Relaxed surfaces of La2Si3O9 (P63/m)

Miller indices refer to the conventional cell with roughly a = 6.8 Å, c = 10.3 Å. A slab's termination, or an adsorbate's site, needn't be the most stable one. Unless it was free, the lattice is the bulk crystal's, which may come from another functional.

A (10-10) slab (8 La, 36 O and 12 Si atoms), relaxed in r2SCAN:
56
Lattice="6.7859 0 0 0 10.1606 0 0 0 26.2851" pbc="T T F"
O 4.758 6.291 7.774
O 4.758 8.95 7.774
O 1.609 1.218 8.069
O 1.609 3.862 8.069
La 6.721 5.294 8.411
La 6.721 9.947 8.411
Si 4.225 7.62 8.493
Si 2.202 2.54 8.754
O 3.87 2.54 8.812
O 2.58 7.62 8.856
O 5.876 1.198 10.024
Si 4.964 2.54 10.016
O 5.876 3.883 10.024
O 4.959 7.62 10.006
Si 1.76 7.62 10.302
O 1.792 2.54 10.387
O 0.847 6.282 10.372
O 0.847 8.959 10.372
O 4.211 2.54 11.466
O 2.826 7.62 11.53
Si 4.465 7.62 11.553
Si 2.619 2.54 11.795
La 6.785 0.237 12.188
La 6.785 4.844 12.188
O 4.897 6.28 12.352
O 4.897 8.961 12.352
O 2.213 1.2 12.605
O 2.213 3.88 12.605
O 1.18 6.281 13.68
O 1.18 8.96 13.68
O 5.282 1.2 13.933
O 5.282 3.88 13.933
La 3.394 5.317 14.098
La 3.394 9.924 14.098
Si 0.774 7.62 14.49
Si 5.714 2.54 14.732
O 0.567 2.54 14.756
O 5.968 7.62 14.819
O 2.546 1.201 15.913
O 2.546 3.879 15.913
O 1.601 7.62 15.898
Si 1.633 2.54 15.983
O 5.22 2.54 16.279
O 4.303 6.278 16.261
Si 5.215 7.62 16.27
O 4.303 8.963 16.261
O 0.813 2.54 17.429
Si 1.191 7.62 17.532
O 6.309 7.62 17.473
Si 5.954 2.54 17.792
La 3.458 0.214 17.874
La 3.458 4.867 17.874
O 1.784 6.299 18.216
O 1.784 8.942 18.216
O 5.421 1.211 18.511
O 5.421 3.87 18.511

A (11-21) slab (16 La, 72 O and 24 Si atoms), relaxed in r2SCAN:
112
Lattice="11.7536 0 0 5.8768 10.7122 0 0 0 28.6658" pbc="T T F"
O 14.146 5.623 8.129
La 7.899 2.897 8.287
O 8.923 5.028 8.324
O 14.026 9.065 8.591
O 6.808 8.93 8.672
O 5.878 3.5 8.844
O 11.616 4.982 8.863
O 9.698 8.288 8.947
O 11.573 10.313 8.877
Si 13.223 4.857 9.201
O 8.08 0.882 9.343
La 15.134 7.204 9.348
Si 7.291 10.277 9.256
Si 10.133 4.727 9.423
Si 13.168 10.156 9.362
O 8.852 10.711 9.399
O 13.564 3.315 9.495
La 7.922 6.923 9.517
Si 10.216 9.653 9.526
O 9.842 3.13 9.692
O 5.538 6.006 9.719
O 0.478 0.643 9.889
Si 5.682 4.452 10.121
O 13.574 5.744 10.564
O 9.751 5.696 10.668
O 7.144 4.329 10.944
O 13.091 9.733 10.946
La 10.042 1.262 11.072
O 10.485 9.643 11.141
La 2.192 1.997 11.19
O 4.532 3.89 11.155
O 8.005 7.982 11.704
O 15.252 7.862 11.834
O 5.725 9.34 12
Si 11.884 9.413 11.975
O 11.776 2.465 12.287
O 8.388 2.386 12.395
Si 7.567 3.778 12.449
O 11.907 7.885 12.495
Si 7.275 9.165 12.537
O 8.068 10.566 12.506
Si 16.029 8.963 12.709
Si 4.582 3.632 12.799
La 13.675 6.268 12.779
La 9.833 6.62 12.815
O 15.264 10.389 12.819
O 3.777 2.25 13.009
O 11.562 5.015 13.106
O 6.146 3.433 13.209
O 11.883 10.444 13.213
O 8.266 4.907 13.36
O 3.86 4.868 13.527
Si 11.653 3.473 13.555
O 7.208 8.715 14.12
O 4.601 8.386 14.21
La 7.861 0.773 14.311
La 3.892 0.267 14.355
O 10.423 3.038 14.545
O 13.029 3.366 14.455
O 13.77 6.884 15.139
Si 5.977 8.279 15.111
O 9.364 6.845 15.306
O 5.747 1.308 15.453
O 11.484 8.319 15.457
O 6.068 6.737 15.56
O 13.853 9.502 15.657
O 2.366 1.363 15.846
La 7.797 5.132 15.851
La 3.956 5.484 15.887
Si 13.048 8.12 15.866
Si 1.602 2.789 15.956
Si 10.356 2.587 16.129
O 9.562 1.186 16.16
O 5.724 3.867 16.171
Si 10.064 7.975 16.217
O 9.243 9.366 16.271
O 5.854 9.287 16.379
Si 5.746 2.34 16.691
O 11.906 2.412 16.666
O 2.378 3.89 16.832
O 9.625 3.77 16.962
O 7.145 2.109 17.525
O 13.098 7.862 17.511
La 15.439 9.755 17.476
La 7.588 10.49 17.594
O 4.54 2.019 17.72
O 10.487 7.423 17.722
O 7.88 6.056 17.997
O 4.056 6.008 18.101
Si 11.948 7.3 18.545
O 11.275 0.397 18.777
O 12.092 5.747 18.947
O 7.788 8.622 18.974
Si 7.415 2.099 19.14
La 9.708 4.829 19.149
Si 7.497 7.025 19.243
O 15.82 8.437 19.171
O 3.673 0.158 19.322
O 8.778 1.041 19.266
Si 4.463 1.596 19.304
La 2.496 4.548 19.317
Si 10.34 1.476 19.41
Si 4.408 6.895 19.465
O 7.932 3.465 19.719
O 6.057 1.44 19.789
O 6.014 6.77 19.803
O 11.753 8.252 19.822
O 10.822 2.822 19.994
O 3.605 2.687 20.075
O 8.707 6.724 20.342
La 9.732 8.855 20.378
O 3.484 6.129 20.537

A (11-20) slab (16 La, 72 O and 24 Si atoms), relaxed in r2SCAN with the first 42 atoms held:
112
Lattice="10.1606 0 0 0 11.7536 0 0 0 29.1593" pbc="T T F"
O 7.62 10.542 11.954
O 1.193 5.631 12.101
O 3.887 5.631 12.101
Si 2.54 1.609 12.224
O 7.62 1.41 12.298
La 5.357 3.918 12.883
La 9.884 3.918 12.883
La 0.276 7.836 12.883
La 4.804 7.836 12.883
Si 7.62 10.145 13.542
O 2.54 10.343 13.468
O 6.274 6.123 13.665
O 8.967 6.123 13.665
O 2.54 1.212 13.812
Si 7.62 1.375 13.947
O 6.274 9.369 13.975
O 8.967 9.369 13.975
O 6.274 2.138 14.402
O 8.967 2.138 14.402
O 7.62 11.555 14.397
Si 7.62 6.111 14.553
Si 2.54 11.52 14.606
O 1.193 3.739 14.757
O 3.887 3.739 14.757
O 2.54 6.075 14.762
Si 2.54 4.502 15.212
O 1.193 8.261 15.184
O 3.887 8.261 15.184
O 7.62 4.665 15.347
O 1.193 11.507 15.494
O 3.887 11.507 15.494
Si 2.54 7.486 15.617
O 7.62 7.287 15.691
La 0.276 1.959 16.276
La 4.804 1.959 16.276
La 5.357 9.795 16.276
La 9.884 9.795 16.276
Si 7.62 4.268 16.935
O 2.54 4.466 16.861
O 6.274 0.246 17.058
O 8.967 0.246 17.058
O 2.54 7.089 17.205
O 2.54 5.916 7.967
O 1.193 3.531 8.091
O 3.887 3.531 8.091
Si 2.54 9.874 8.32
O 1.396 8.447 8.4
O 3.684 8.447 8.4
O 1.259 10.853 8.379
O 3.821 10.853 8.379
Si 2.54 4.32 8.467
O 7.62 3.209 8.77
Si 2.54 7.313 8.766
O 7.62 8.703 9.027
La 5.191 2.376 9.459
La 10.05 2.376 9.459
O 7.62 5.98 9.552
La 5.485 9.769 9.606
La 9.756 9.769 9.606
Si 7.62 4.379 9.896
O 2.54 4.42 10.119
O 6.298 0.277 10.211
O 8.943 0.277 10.211
Si 7.62 7.504 10.173
O 2.54 7.024 10.36
O 6.258 4.037 10.74
O 8.983 4.037 10.74
O 6.237 7.82 10.983
O 9.004 7.82 10.983
Si 7.62 0.239 11.144
Si 2.54 5.606 11.221
O 2.54 0.181 11.378
O 1.196 9.601 11.365
O 3.884 9.601 11.365
O 1.168 2.361 11.752
O 3.912 2.361 11.752
Si 2.54 10.381 11.828
Si 7.62 7.249 17.331
O 6.249 3.516 17.407
O 8.992 3.516 17.407
O 7.62 5.696 17.782
O 6.277 8.029 17.794
O 8.964 8.029 17.794
Si 7.62 0.271 17.938
Si 2.54 5.638 18.015
O 1.156 9.811 18.176
O 3.924 9.811 18.176
O 1.178 1.84 18.42
O 3.903 1.84 18.42
O 7.62 10.607 18.8
O 1.218 5.6 18.949
O 3.863 5.6 18.949
O 7.62 1.457 19.04
Si 2.54 10.127 18.987
Si 2.54 1.498 19.264
La 0.405 7.861 19.553
La 4.676 7.861 19.553
O 2.54 11.65 19.607
La 0.111 3.501 19.7
La 4.97 3.501 19.7
O 2.54 8.927 20.132
O 2.54 2.668 20.389
Si 7.62 10.318 20.393
Si 7.62 1.557 20.692
O 6.339 6.777 20.78
O 8.902 6.777 20.78
Si 7.62 7.756 20.839
O 6.476 9.184 20.759
O 8.765 9.184 20.759
O 6.274 2.346 21.068
O 8.967 2.346 21.068
O 7.62 11.714 21.193
